Relaxed point defects in Al8Te12S3 (C2/c)

Each is one defect in a periodic cell, named by the atoms that it adds and removes. Nearby atoms may have rearranged, and its site needn't be the most stable one. Unless it was free, the lattice is the bulk crystal's, which may come from another functional.

Te in place of one Al atom (Al31S12Te49, charge -1), relaxed in r2SCAN+rVV10:
92
Lattice="-13.8567 0 -0.0416 0 13.8694 0 -6.7537 6.9347 -13.7279" pbc="T T T"
Te -13.712 12.299 -13.665
Te -6.725 19.424 -13.654
S -10.371 6.88 -13.631
Te -13.77 8.795 -13.573
S -17.398 13.51 -13.605
Te -6.734 15.791 -13.462
Te -17.962 9.384 -12.856
Al -15.797 19.482 -12.611
Al -8.84 12.607 -12.431
Al -11.479 15.194 -12.415
Al -11.754 19.41 -12.325
Al -18.735 11.875 -12.159
Te -17.293 17.312 -12.185
Te -10.284 10.402 -12.054
Te -10.102 17.393 -11.807
Al -7.907 9.119 -11.679
Al -15.045 16.032 -11.587
Te -16.271 10.887 -11.206
S -6.553 10.497 -10.451
Te -18.638 6.907 -10.427
Te -15.654 7.102 -10.39
Te -12.308 7.147 -10.364
Te -8.325 6.923 -10.337
Te -11.959 13.755 -10.318
Te -8.213 14.012 -10.293
Te -5.134 13.989 -10.35
S -13.785 17.364 -10.336
Te -15.763 13.96 -10.184
Al -5.446 9.05 -9.097
Al -12.553 15.972 -9.107
Te -10.39 10.446 -8.867
Te -10.282 17.372 -8.753
Te -17.469 17.473 -8.849
Te -17.128 10.494 -8.361
Al -15.806 5.518 -8.268
Al -11.742 5.705 -8.296
Al -8.818 12.446 -8.261
Al -9.067 8.271 -8.243
Al -4.792 12.711 -8.076
Al -16.091 15.424 -8.042
Te -13.79 8.919 -7.099
Te -6.858 15.872 -7.127
Te -6.826 5.463 -6.966
Te -13.8 12.327 -6.978
S -10.199 13.8 -6.992
S -17.107 6.929 -6.943
S -10.403 6.961 -6.892
Te -13.745 4.978 -6.764
Te -6.817 8.549 -6.823
Te -13.755 15.459 -6.774
Te -6.821 11.861 -6.698
S -3.505 14.013 -6.715
Al -8.875 15.133 -5.653
Al -4.572 5.606 -5.566
Al -15.795 8.229 -5.577
Al -11.763 8.346 -5.577
Al -11.498 12.453 -5.631
Al -4.906 15.442 -5.484
Te -10.33 3.412 -5.275
Te -3.45 10.36 -5.167
Te -3.21 3.463 -4.98
Te -10.152 10.299 -5.023
Al -8.139 4.799 -4.722
Al -15.081 11.752 -4.681
Te -8.288 13.62 -3.578
S -6.866 3.458 -3.474
Te -12.31 6.718 -3.509
Te -5.281 13.712 -3.487
Te -11.931 13.885 -3.524
Te -15.344 6.767 -3.419
Te -8.889 6.934 -3.405
Te -4.993 7.03 -3.418
S -13.858 10.404 -3.407
Te -1.97 13.944 -3.422
Al -5.634 4.812 -2.198
Al -12.519 11.725 -2.186
Te -10.527 3.226 -1.902
Te -10.393 10.185 -1.557
Te -3.615 10.344 -1.599
Te -3.461 3.428 -1.495
Al -8.934 1.114 -1.434
Al -4.932 1.251 -1.252
Al -9.24 5.48 -1.266
Al -1.957 8.36 -1.29
Al -11.854 7.989 -1.207
Al -2.241 12.54 -1.236
S -10.271 13.512 -0.426
Te -0.166 1.609 -0.312
Te -0.117 4.934 -0.201
Te -6.916 11.76 -0.195
Te -6.973 8.486 -0.106
S -3.395 6.98 -0.045

Te in place of one Al atom (Al31S12Te49, charge -3), loosely relaxed in r2SCAN+rVV10:
92
Lattice="-13.8567 0 -0.0416 0 13.8694 0 -6.7537 6.9347 -13.7279" pbc="T T T"
S -9.985 13.861 -13.697
S -10.325 20.717 -13.704
Te -13.663 12.362 -13.624
S -17.357 13.75 -13.585
Te -6.76 15.956 -13.585
Te -13.648 8.94 -13.512
Al -11.292 15.254 -12.486
Al -11.667 19.302 -12.419
Al -15.757 19.525 -12.429
Al -18.416 8.077 -12.263
Te -17.089 17.222 -12.274
Te -10.264 10.39 -12.231
Al -8.518 12.381 -12.206
Al -19.113 11.983 -12.056
Te -17.049 10.394 -11.876
Te -10.007 17.419 -11.806
Al -7.82 9.052 -11.533
Al -14.875 15.915 -11.533
Te -18.807 5.808 -10.82
S -7.055 11.037 -10.753
Te -15.158 7.049 -10.312
Te -11.969 7.097 -10.345
Te -15.537 13.73 -10.317
Te -11.709 13.856 -10.296
Te -5.315 14.065 -10.309
S -13.666 17.335 -10.313
Te -8.909 7.012 -10.206
Te -8.417 14.207 -10.222
Te -5.735 8.232 -9.783
Al -12.401 16.034 -9.029
Te -10.422 10.556 -8.811
Te -17.315 17.286 -8.805
Te -17.041 10.549 -8.575
Al -15.785 5.462 -8.324
Te -10.231 17.432 -8.332
Al -8.828 12.523 -8.193
Al -4.794 12.563 -8.185
Al -15.988 15.157 -8.185
Al -11.744 5.72 -8.091
Al -9.1 8.45 -7.983
Te -13.769 8.962 -7.18
S -17.156 6.883 -7.066
Te -6.874 15.929 -7.055
Te -13.72 12.382 -7.012
Te -6.925 5.653 -6.852
S -10.179 13.891 -6.879
S -3.52 13.925 -6.791
Te -13.742 15.423 -6.775
Te -13.803 4.962 -6.693
S -10.481 7.072 -6.748
Te -6.837 11.878 -6.674
Te -6.973 8.634 -6.493
Al -15.825 8.216 -5.757
Al -4.588 5.621 -5.598
Al -11.511 12.566 -5.557
Al -4.844 15.386 -5.572
Al -11.854 8.504 -5.504
Te -3.395 10.43 -5.511
Al -8.84 15.2 -5.549
Te -10.363 3.481 -5.151
Te -10.168 10.413 -4.95
Te -3.247 3.465 -4.941
Al -15.092 11.777 -4.785
Al -8.142 4.908 -4.609
S -13.797 10.415 -3.58
Te -12.328 6.834 -3.502
Te -15.361 6.851 -3.506
Te -5.325 13.757 -3.492
Te -1.925 13.951 -3.455
S -6.865 3.533 -3.409
Te -4.918 7.048 -3.428
Te -8.356 13.748 -3.398
Te -11.918 13.99 -3.419
Te -8.839 7.06 -3.338
Al -12.547 11.734 -2.288
Al -5.593 4.864 -2.161
Te -3.672 10.299 -1.991
Te -10.523 3.415 -1.885
Te -10.33 10.336 -1.668
Te -3.393 3.438 -1.545
Al -2.341 12.424 -1.373
Al -4.894 1.271 -1.271
Al -8.904 1.455 -1.316
Al -2.071 8.363 -1.32
Al -9.259 5.625 -1.199
Al -11.788 8.118 -1.244
Te -13.867 5.193 -0.433
Te -13.804 1.437 -0.152
Te -6.941 11.871 -0.205
S -10.244 0.049 -0.083
Te -6.843 8.469 -0.101
Te -0.08 12.178 -0.015

Te in place of one Al atom (Al31S12Te49, charge +2, atomic moments summing to 0.6 μB), loosely relaxed in r2SCAN+rVV10:
92
Lattice="-13.8567 0 -0.0416 0 13.8694 0 -6.7537 6.9347 -13.7279" pbc="T T T"
Te -13.671 12.271 -13.663
S -17.185 13.87 -13.673
Te -6.847 19.101 -13.652
S -10.481 20.602 -13.629
Te -13.699 8.984 -13.529
Te -6.738 15.87 -13.529
Al -8.695 12.548 -12.477
Al -11.393 15.141 -12.533
Al -15.75 19.619 -12.473
Te -18.572 8.79 -12.435
Al -18.493 12.543 -12.303
Al -11.89 19.124 -12.285
Te -10.277 10.422 -12.162
Te -17.182 17.396 -12.184
Te -10.047 17.313 -12.037
Al -8.195 8.836 -11.678
Al -14.906 16.061 -11.642
Te -16.629 10.807 -11.427
S -6.537 10.094 -10.66
S -13.54 17.407 -10.462
Te -18.666 6.83 -10.411
Te -8.814 6.758 -10.254
Te -15.122 7.116 -10.288
Te -12.146 7.065 -10.331
Te -11.704 13.787 -10.313
Te -15.472 13.917 -10.288
Te -8.439 14.02 -10.277
Te -5.351 14.124 -10.286
Al -12.431 16.01 -9.088
Al -5.497 8.952 -8.977
Te -10.407 10.449 -8.851
Te -17.369 17.469 -8.888
Te -17.214 10.497 -8.453
Te -10.243 17.399 -8.358
Al -15.734 5.519 -8.24
Al -9.141 8.284 -8.152
Al -8.872 12.434 -8.17
Al -16.051 15.318 -8.18
Al -11.757 5.702 -8.086
Al -4.847 12.719 -8.134
Te -13.808 8.945 -7.105
Te -6.864 15.893 -7.076
Te -6.833 5.353 -6.986
S -17.122 6.904 -6.986
Te -13.78 12.381 -6.999
S -10.217 13.845 -6.934
S -10.452 7.031 -6.762
Te -6.858 8.427 -6.791
S -3.494 13.982 -6.792
Te -13.763 15.469 -6.814
Te -13.777 4.919 -6.659
Te -6.829 11.864 -6.697
Al -4.557 5.552 -5.583
Al -15.788 8.179 -5.597
Al -11.536 12.526 -5.564
Al -8.865 15.129 -5.586
Al -11.818 8.489 -5.511
Al -4.861 15.376 -5.501
Te -10.375 3.45 -5.296
Te -3.44 10.333 -5.128
Te -3.202 3.418 -4.961
Te -10.139 10.395 -4.997
Al -8.126 4.842 -4.688
Al -15.056 11.745 -4.733
Te -15.267 6.718 -3.454
Te -12.223 6.798 -3.485
Te -4.991 6.985 -3.454
S -13.794 10.375 -3.502
Te -5.36 13.714 -3.471
S -6.909 3.451 -3.446
Te -8.829 7.035 -3.449
Te -8.406 13.712 -3.417
Te -1.999 13.887 -3.431
Te -11.977 13.973 -3.442
Al -5.597 4.779 -2.217
Al -12.558 11.74 -2.244
Te -10.571 3.42 -1.955
Te -3.661 10.245 -1.943
Te -3.399 3.382 -1.56
Te -10.326 10.401 -1.595
Al -8.916 1.484 -1.395
Al -1.952 8.316 -1.383
Al -9.188 5.567 -1.321
Al -11.791 8.217 -1.292
Al -2.373 12.448 -1.275
Al -4.918 1.218 -1.236
Te -0.409 1.216 -0.299
Te -7.034 11.93 -0.276
Te -13.707 4.905 -0.166
Te -6.903 8.408 -0.164
S -10.315 0.151 -0.074
S -3.288 6.884 -0.118

Te in place of one Al atom (Al31S12Te49, charge -2, atomic moments summing to 0.6 μB), relaxed in r2SCAN+rVV10:
92
Lattice="-13.8567 0 -0.0416 0 13.8694 0 -6.7537 6.9347 -13.7279" pbc="T T T"
S -9.981 13.899 -13.691
Te -6.783 19.019 -13.696
S -10.272 20.753 -13.69
Te -13.655 12.379 -13.641
S -17.266 13.842 -13.617
Te -6.71 15.918 -13.584
Te -13.628 8.939 -13.536
Al -11.293 15.287 -12.472
Al -15.663 19.53 -12.533
Te -17.056 17.27 -12.359
Al -11.619 19.352 -12.394
Al -18.405 8.073 -12.332
Te -10.377 10.466 -12.344
Al -8.597 12.434 -12.231
Al -19.289 11.832 -11.893
Al -8.11 9.187 -11.773
Te -17.125 10.37 -11.807
Te -9.995 17.441 -11.742
Al -14.908 15.916 -11.548
Te -18.576 5.908 -10.82
S -7.208 10.938 -10.689
Te -15.192 7.011 -10.326
Te -11.955 7.125 -10.347
Te -15.557 13.721 -10.326
Te -11.729 13.862 -10.3
Te -5.325 14.003 -10.303
S -13.71 17.326 -10.296
Te -8.574 7.144 -10.165
Te -8.44 14.188 -10.202
Te -5.74 8.137 -9.589
Al -12.43 16.03 -9.02
Te -10.509 10.565 -8.718
Te -17.347 17.266 -8.677
Te -17.173 10.411 -8.61
Te -10.219 17.416 -8.366
Al -15.734 5.393 -8.307
Al -8.884 12.511 -8.182
Al -4.813 12.533 -8.166
Al -15.993 15.129 -8.184
Al -11.71 5.728 -8.135
Al -9.104 8.527 -7.947
Te -13.778 8.958 -7.165
Te -6.868 15.859 -7.063
S -17.104 6.83 -7.046
Te -13.751 12.355 -7.004
Te -6.91 5.674 -6.855
S -10.206 13.888 -6.864
S -10.441 7.067 -6.768
S -3.507 13.866 -6.785
Te -13.755 15.401 -6.766
Te -13.74 4.958 -6.693
Te -6.875 11.883 -6.648
Te -6.974 8.776 -6.472
Al -15.819 8.194 -5.731
Al -4.595 5.612 -5.599
Al -4.847 15.332 -5.569
Al -11.844 8.451 -5.524
Te -3.426 10.373 -5.466
Al -11.548 12.575 -5.547
Al -8.85 15.199 -5.549
Te -10.367 3.485 -5.207
Te -3.256 3.432 -4.897
Te -10.207 10.411 -4.91
Al -15.128 11.741 -4.783
Al -8.148 4.901 -4.654
Te -15.355 6.829 -3.486
Te -12.308 6.815 -3.502
S -13.834 10.407 -3.548
Te -5.31 13.723 -3.483
S -6.886 3.527 -3.433
Te -8.797 7.067 -3.383
Te -4.902 7.059 -3.435
Te -8.352 13.753 -3.406
Te -1.921 13.919 -3.435
Te -11.955 14.011 -3.42
Al -12.568 11.751 -2.304
Al -5.634 4.881 -2.196
Te -10.527 3.455 -1.855
Te -3.663 10.308 -1.91
Te -10.31 10.386 -1.788
Te -3.399 3.457 -1.699
Al -8.88 1.511 -1.369
Al -4.868 1.27 -1.288
Al -11.71 8.142 -1.289
Al -2.04 8.376 -1.326
Al -2.296 12.418 -1.325
Al -9.242 5.669 -1.231
Te -13.838 5.282 -0.363
Te -6.846 11.861 -0.236
S -10.196 0.078 -0.129
Te -13.795 1.45 -0.145
Te -6.83 8.481 -0.099

Te in place of one S atom (Al32S11Te49, charge +2), relaxed in r2SCAN+rVV10:
92
Lattice="-13.8567 0 -0.0416 0 13.8694 0 -6.7537 6.9347 -13.7279" pbc="T T T"
S -17.272 13.861 -13.679
S -10.348 20.75 -13.686
Te -13.708 12.359 -13.633
Te -6.772 19.208 -13.644
Te -13.678 8.949 -13.517
Te -6.764 15.917 -13.513
Al -18.397 8.251 -12.484
Al -8.8 12.663 -12.481
Al -15.693 19.549 -12.491
Al -18.674 12.497 -12.433
Al -11.433 15.263 -12.449
Al -11.709 19.343 -12.384
Te -10.315 10.477 -12.288
Te -17.202 17.379 -12.211
Te -17.14 10.459 -11.853
Te -10.079 17.402 -11.788
Al -8.267 8.872 -11.75
Al -14.992 15.977 -11.574
Te -18.702 6.774 -10.353
Te -8.731 6.782 -10.289
Te -15.237 7.086 -10.292
Te -12.234 7.102 -10.335
Te -6.799 10.481 -10.297
Te -15.61 13.771 -10.319
Te -11.801 13.778 -10.322
Te -8.362 14.074 -10.269
Te -5.28 14.09 -10.306
S -13.731 17.33 -10.324
Al -12.483 15.975 -9.069
Al -5.346 8.857 -8.85
Te -10.347 10.447 -8.798
Te -17.379 17.385 -8.795
Te -10.264 17.385 -8.455
Te -17.149 10.462 -8.376
Al -15.745 5.451 -8.241
Al -9.068 8.259 -8.158
Al -8.79 12.447 -8.19
Al -16.021 15.245 -8.192
Al -11.773 5.695 -8.14
Al -4.809 12.651 -8.119
Te -13.763 8.951 -7.112
Te -6.834 15.916 -7.081
Te -6.825 5.334 -6.952
S -17.101 6.875 -6.953
Te -13.73 12.355 -6.996
S -10.181 13.838 -6.957
S -10.431 6.994 -6.806
S -3.476 13.942 -6.774
Te -13.763 15.418 -6.783
Te -13.767 4.931 -6.653
Te -6.839 8.369 -6.717
Te -6.805 11.893 -6.632
Al -15.756 8.186 -5.619
Al -11.474 12.515 -5.59
Al -8.858 15.154 -5.619
Al -4.563 5.568 -5.542
Al -11.772 8.429 -5.539
Al -4.848 15.334 -5.508
Te -10.379 3.443 -5.349
Te -3.389 10.383 -5.203
Te -10.127 10.364 -4.968
Te -3.224 3.412 -4.868
Al -8.184 4.839 -4.691
Al -15.007 11.8 -4.712
Te -12.258 6.793 -3.486
S -13.777 10.424 -3.466
Te -5.407 13.722 -3.473
Te -11.845 13.978 -3.454
S -6.952 3.488 -3.419
Te -15.302 6.784 -3.435
Te -8.851 7.037 -3.44
Te -5.015 7.042 -3.442
Te -8.451 13.74 -3.421
Te -1.831 13.984 -3.425
Al -5.691 4.859 -2.197
Al -12.516 11.775 -2.221
Te -3.628 10.359 -2.027
Te -10.577 3.432 -1.868
Te -3.444 3.453 -1.678
Te -10.305 10.381 -1.587
Al -8.914 1.499 -1.359
Al -1.989 8.423 -1.376
Al -4.935 1.262 -1.297
Al -9.215 5.588 -1.299
Al -11.841 8.231 -1.303
Al -2.28 12.51 -1.332
Te -13.896 4.971 -0.26
Te -13.868 1.439 -0.193
Te -6.93 11.873 -0.243
S -10.262 0.063 -0.097
S -3.362 7.035 -0.098
Te -6.933 8.492 -0.124

Te in place of one S atom (Al32S11Te49, charge +4, atomic moments summing to 1.2 μB), relaxed in r2SCAN+rVV10:
92
Lattice="-13.8567 0 -0.0416 0 13.8694 0 -6.7537 6.9347 -13.7279" pbc="T T T"
Te -6.739 19.191 -13.659
Te -13.64 12.271 -13.643
Te -6.696 16.032 -13.591
S -10.384 20.722 -13.624
Te -13.707 8.931 -13.515
Te -17.351 13.829 -13.515
Al -8.756 12.689 -12.505
Al -11.429 15.223 -12.503
Al -18.318 8.18 -12.435
Al -11.787 19.263 -12.368
Al -15.692 19.531 -12.375
Te -10.264 10.471 -12.233
Te -10.019 17.375 -12.146
Te -17.049 10.415 -11.764
Al -8.087 8.941 -11.661
Te -17.093 17.357 -11.715
Al -19.327 11.666 -11.618
Al -14.827 15.961 -11.493
S -13.5 17.345 -10.35
Te -18.839 6.771 -10.326
Te -8.792 6.837 -10.298
Te -12.088 7.087 -10.33
Te -15.116 7.156 -10.292
S -6.871 10.331 -10.287
Te -15.441 13.732 -10.308
Te -11.663 13.802 -10.309
Te -5.397 13.94 -10.267
Te -8.478 14.042 -10.234
Al -5.498 8.961 -9.012
Al -12.33 16.007 -9.001
Te -10.468 10.455 -8.678
Te -17.278 17.412 -8.741
Te -17.22 10.454 -8.538
Te -10.173 17.397 -8.327
Al -15.658 5.623 -8.23
Al -15.958 15.137 -8.21
Al -11.71 5.652 -8.115
Al -9.122 8.285 -8.142
Al -8.842 12.416 -8.136
Al -4.852 12.648 -8.06
Te -13.81 9.006 -7.134
Te -6.893 15.858 -7.119
Te -6.836 5.416 -7.041
S -17.11 6.982 -7.024
Te -13.783 12.376 -7.011
S -10.192 13.842 -6.899
S -10.42 6.997 -6.768
Te -6.85 8.482 -6.771
S -3.497 13.958 -6.781
Te -13.742 15.434 -6.795
Te -13.734 4.958 -6.648
Te -6.843 11.835 -6.597
Al -4.591 5.65 -5.667
Al -15.808 8.276 -5.636
Al -11.882 8.325 -5.567
Al -11.588 12.631 -5.555
Al -8.832 15.115 -5.547
Al -4.904 15.422 -5.545
Te -3.165 3.486 -5.417
Te -3.482 10.406 -5.163
Te -10.292 3.454 -5.15
Te -10.225 10.369 -4.979
Al -15.142 11.854 -4.764
Al -7.993 4.818 -4.709
S -6.645 3.456 -3.538
Te -15.469 6.78 -3.463
Te -12.376 6.759 -3.533
Te -8.564 7.026 -3.494
S -13.913 10.475 -3.518
Te -5.198 13.755 -3.483
Te -12.046 14.09 -3.477
Te -4.835 7.006 -3.437
Te -8.271 13.675 -3.432
Te -1.967 14.039 -3.414
Al -12.654 11.867 -2.336
Al -5.544 4.818 -2.155
Te -10.45 3.375 -2.054
Te -10.361 10.465 -2.143
Te -3.659 10.391 -1.896
Al -11.863 8.343 -1.534
Al -8.902 1.346 -1.388
Te -3.353 3.391 -1.408
Al -9.076 5.551 -1.432
Al -1.953 8.463 -1.389
Al -2.283 12.556 -1.275
Al -4.933 1.239 -1.222
Te -13.803 1.494 -0.161
Te -13.744 5.053 -0.182
Te -7.011 11.853 -0.234
S -3.311 7.02 -0.131
Te -6.948 8.433 -0.124
S -10.265 13.83 -0.08

Te in place of one S atom (Al32S11Te49, charge -2), loosely relaxed in r2SCAN+rVV10:
92
Lattice="-13.8567 0 -0.0416 0 13.8694 0 -6.7537 6.9347 -13.7279" pbc="T T T"
Te -13.604 12.353 -13.693
Te -20.583 19.103 -13.732
S -10.33 20.715 -13.67
Te -6.769 15.984 -13.57
Te -13.661 8.855 -13.545
Te -17.257 13.823 -13.5
Al -18.331 8.211 -12.514
Al -8.853 12.654 -12.453
Al -15.808 19.391 -12.491
Al -11.472 15.283 -12.42
Al -11.721 19.34 -12.405
Te -10.282 10.439 -12.186
Al -18.984 11.979 -12.039
Te -17.27 17.388 -11.951
Te -16.957 10.351 -11.93
Te -10.087 17.412 -11.841
Al -8.034 9.063 -11.645
Al -15.137 16.04 -11.485
S -6.651 10.459 -10.479
Te -12.251 7.076 -10.357
Te -18.682 6.816 -10.335
Te -8.68 6.95 -10.273
Te -15.298 7.048 -10.345
Te -11.933 13.823 -10.316
Te -8.282 14.056 -10.286
Te -5.209 14.001 -10.234
S -13.839 17.353 -10.195
Te -15.77 13.86 -10.147
Al -5.472 9.058 -9.118
Te -10.449 10.541 -9.023
Al -12.501 16.009 -9.028
Te -17.166 10.458 -8.478
Te -10.263 17.37 -8.441
Te -17.531 17.487 -8.407
Al -15.699 5.423 -8.286
Al -8.86 12.456 -8.265
Al -11.735 5.674 -8.175
Al -9.18 8.442 -8.128
Al -4.797 12.627 -8.03
Al -16.106 15.342 -8.004
Te -13.79 8.959 -7.158
Te -6.821 5.427 -6.999
S -17.044 6.88 -7.011
Te -13.771 12.385 -7.015
S -10.191 13.864 -6.995
Te -6.833 15.845 -7.029
S -10.445 7.02 -6.852
Te -6.81 8.503 -6.859
Te -13.732 4.958 -6.657
Te -6.871 11.851 -6.687
S -3.508 13.923 -6.659
Te -13.762 15.439 -6.727
Al -4.427 5.364 -5.776
Al -15.788 8.227 -5.666
Al -11.458 12.449 -5.684
Al -11.81 8.427 -5.56
Al -8.883 15.147 -5.607
Te -10.048 10.296 -5.39
Al -4.86 15.361 -5.4
Te -3.432 10.389 -5.26
Te -10.32 3.474 -5.238
Te -3.152 3.328 -4.739
Al -8.059 4.863 -4.707
Al -15.065 11.792 -4.747
Te -4.84 6.933 -3.576
S -13.766 10.413 -3.591
S -6.83 3.481 -3.451
Te -15.392 6.814 -3.46
Te -12.327 6.843 -3.501
Te -8.707 7.054 -3.495
Te -11.81 13.92 -3.532
Te -8.483 13.677 -3.443
Te -5.429 13.688 -3.432
Te -1.805 13.942 -3.379
Al -12.452 11.69 -2.309
Al -5.532 4.823 -2.214
Te -10.497 3.383 -1.98
Te -3.659 10.35 -1.972
Te -10.297 10.406 -1.857
Te -3.363 3.399 -1.521
Al -8.915 1.41 -1.358
Al -9.068 5.523 -1.421
Al -11.802 8.406 -1.414
Al -4.881 1.244 -1.285
Al -2.036 8.425 -1.348
Al -2.264 12.459 -1.296
Te -13.827 1.457 -0.169
Te -13.943 5.096 -0.249
Te -6.974 11.791 -0.208
S -3.402 7.044 -0.069
S -10.278 13.847 -0.143
Te -6.988 8.542 -0.045

Te in place of one S atom (Al32S11Te49, charge -1, atomic moments summing to 0.6 μB), relaxed in r2SCAN+rVV10:
92
Lattice="-13.8567 0 -0.0416 0 13.8694 0 -6.7537 6.9347 -13.7279" pbc="T T T"
Te -13.621 12.332 -13.683
Te -6.739 19.151 -13.678
S -10.334 20.74 -13.677
Te -13.66 8.902 -13.552
Te -6.779 15.984 -13.561
Te -17.275 13.819 -13.485
Al -18.315 8.217 -12.511
Al -8.846 12.634 -12.46
Al -15.746 19.441 -12.479
Al -11.455 15.273 -12.426
Al -11.706 19.345 -12.407
Te -10.274 10.424 -12.175
Al -19.036 11.917 -11.983
Te -17.232 17.384 -12.04
Te -16.962 10.357 -11.906
Te -10.079 17.407 -11.843
Al -8.034 9.054 -11.656
Al -15.089 15.984 -11.513
S -6.658 10.432 -10.455
Te -12.25 7.075 -10.354
Te -18.674 6.812 -10.337
Te -8.645 6.895 -10.326
Te -15.293 7.052 -10.303
Te -11.873 13.794 -10.319
Te -8.303 14.032 -10.272
Te -15.712 13.795 -10.2
Te -5.238 13.977 -10.242
S -13.802 17.316 -10.239
Al -5.45 9.045 -9.099
Al -12.477 15.985 -9.045
Te -10.432 10.485 -8.918
Te -17.441 17.381 -8.574
Te -17.159 10.459 -8.458
Te -10.25 17.367 -8.451
Al -15.72 5.406 -8.251
Al -11.738 5.665 -8.177
Al -9.131 8.338 -8.204
Al -8.854 12.433 -8.234
Al -16.05 15.263 -8.07
Al -4.805 12.627 -8.029
Te -13.795 8.963 -7.155
Te -6.845 15.852 -7.06
Te -6.809 5.422 -7.004
S -17.073 6.875 -6.984
Te -13.773 12.382 -7.006
S -10.191 13.851 -6.979
S -10.432 7.012 -6.859
Te -6.82 8.501 -6.853
Te -13.731 4.943 -6.657
Te -6.866 11.836 -6.663
S -3.503 13.93 -6.68
Te -13.749 15.427 -6.741
Al -15.788 8.226 -5.658
Al -4.527 5.538 -5.616
Al -11.804 8.429 -5.585
Al -11.492 12.495 -5.645
Al -8.877 15.146 -5.609
Al -4.872 15.379 -5.443
Te -10.336 3.465 -5.264
Te -3.441 10.388 -5.257
Te -10.115 10.349 -5.227
Te -3.203 3.411 -4.856
Al -8.094 4.863 -4.726
Al -15.08 11.806 -4.739
S -13.786 10.44 -3.559
S -6.839 3.504 -3.474
Te -15.362 6.828 -3.452
Te -12.311 6.841 -3.521
Te -8.753 7.048 -3.498
Te -4.918 7.025 -3.484
Te -5.411 13.714 -3.451
Te -11.839 13.963 -3.51
Te -8.451 13.694 -3.442
Te -1.832 13.973 -3.398
Al -12.493 11.743 -2.29
Al -5.558 4.831 -2.212
Te -10.507 3.386 -1.99
Te -3.652 10.37 -1.973
Te -10.322 10.416 -1.792
Te -3.365 3.421 -1.592
Al -8.911 1.431 -1.367
Al -9.096 5.524 -1.408
Al -11.839 8.366 -1.401
Al -4.883 1.268 -1.294
Al -2.034 8.438 -1.35
Al -2.269 12.488 -1.306
Te -13.813 1.475 -0.175
Te -13.932 5.061 -0.245
Te -6.951 11.82 -0.218
S -3.383 7.036 -0.071
Te -6.965 8.496 -0.063
S -10.251 13.858 -0.132

S in place of one Al atom (Al31S13Te48, charge +1), relaxed in r2SCAN+rVV10:
92
Lattice="-13.8567 0 -0.0416 0 13.8694 0 -6.7537 6.9347 -13.7279" pbc="T T T"
Te -13.706 12.359 -13.683
S -17.226 13.923 -13.71
S -10.338 20.734 -13.684
Te -6.684 16.001 -13.564
Te -6.74 19.129 -13.647
Te -13.661 8.979 -13.549
Al -18.399 8.249 -12.452
Al -8.834 12.616 -12.472
Al -11.434 15.225 -12.476
Al -15.68 19.578 -12.515
Al -11.704 19.3 -12.418
Te -17.184 17.432 -12.273
Te -10.241 10.421 -12.206
Te -17.245 10.63 -11.99
Te -10.065 17.357 -11.896
S -19.369 11.82 -11.765
Al -8.151 8.856 -11.565
Al -15.04 15.978 -11.637
Te -12.184 7.056 -10.361
Te -11.881 13.755 -10.364
Te -8.849 6.695 -10.31
Te -18.724 6.798 -10.331
Te -15.195 7.092 -10.307
Te -15.745 13.771 -10.342
Te -8.277 13.957 -10.273
S -13.769 17.292 -10.348
Te -5.138 14.045 -10.24
S -7.198 10.02 -9.885
Al -12.474 15.964 -9.11
Al -5.518 8.895 -8.897
Te -10.573 10.455 -8.669
Te -17.398 17.38 -8.721
Te -10.255 17.338 -8.458
Te -17.244 10.408 -8.379
Al -15.73 5.461 -8.258
Al -8.969 8.411 -8.324
Al -8.851 12.341 -8.225
Al -16.037 15.243 -8.164
Al -11.7 5.679 -8.144
Al -4.843 12.58 -7.988
Te -13.803 8.944 -7.099
Te -6.803 15.875 -7.119
Te -6.816 5.366 -6.968
Te -13.78 12.342 -7.002
S -10.189 13.826 -6.999
S -17.08 6.861 -6.942
S -10.364 7.057 -6.904
Te -13.762 15.405 -6.817
Te -13.731 4.932 -6.689
Te -6.857 8.331 -6.667
S -3.479 13.925 -6.736
Te -6.885 11.838 -6.591
Al -8.85 15.122 -5.671
Al -15.766 8.165 -5.585
Al -11.728 8.416 -5.64
Al -11.507 12.543 -5.622
Al -4.553 5.562 -5.547
Al -4.845 15.356 -5.49
Te -10.348 3.433 -5.323
Te -3.435 10.347 -5.162
Te -3.198 3.418 -4.879
Te -10.159 10.393 -4.944
Al -8.139 4.822 -4.706
Al -15.063 11.796 -4.719
S -6.891 3.458 -3.456
Te -12.108 6.842 -3.524
Te -8.813 7.049 -3.515
S -13.803 10.438 -3.488
Te -5.393 13.728 -3.465
Te -11.878 14.021 -3.488
Te -15.206 6.78 -3.405
Te -5.024 7.023 -3.439
Te -8.434 13.759 -3.441
Te -1.85 13.978 -3.405
Al -12.53 11.806 -2.284
Al -5.638 4.824 -2.207
Te -10.546 3.488 -2.027
Te -3.623 10.343 -2.004
Te -10.268 10.483 -1.76
Te -3.371 3.447 -1.663
Al -8.888 1.573 -1.43
Al -1.95 8.442 -1.389
Al -4.884 1.273 -1.29
Al -9.255 5.695 -1.315
Al -11.67 8.278 -1.323
Al -2.27 12.491 -1.315
Te -6.93 11.883 -0.273
Te -13.703 5.284 -0.198
Te -6.931 8.463 -0.154
S -10.224 0.165 -0.09
Te -13.874 1.485 -0.098
S -3.31 7.019 -0.115
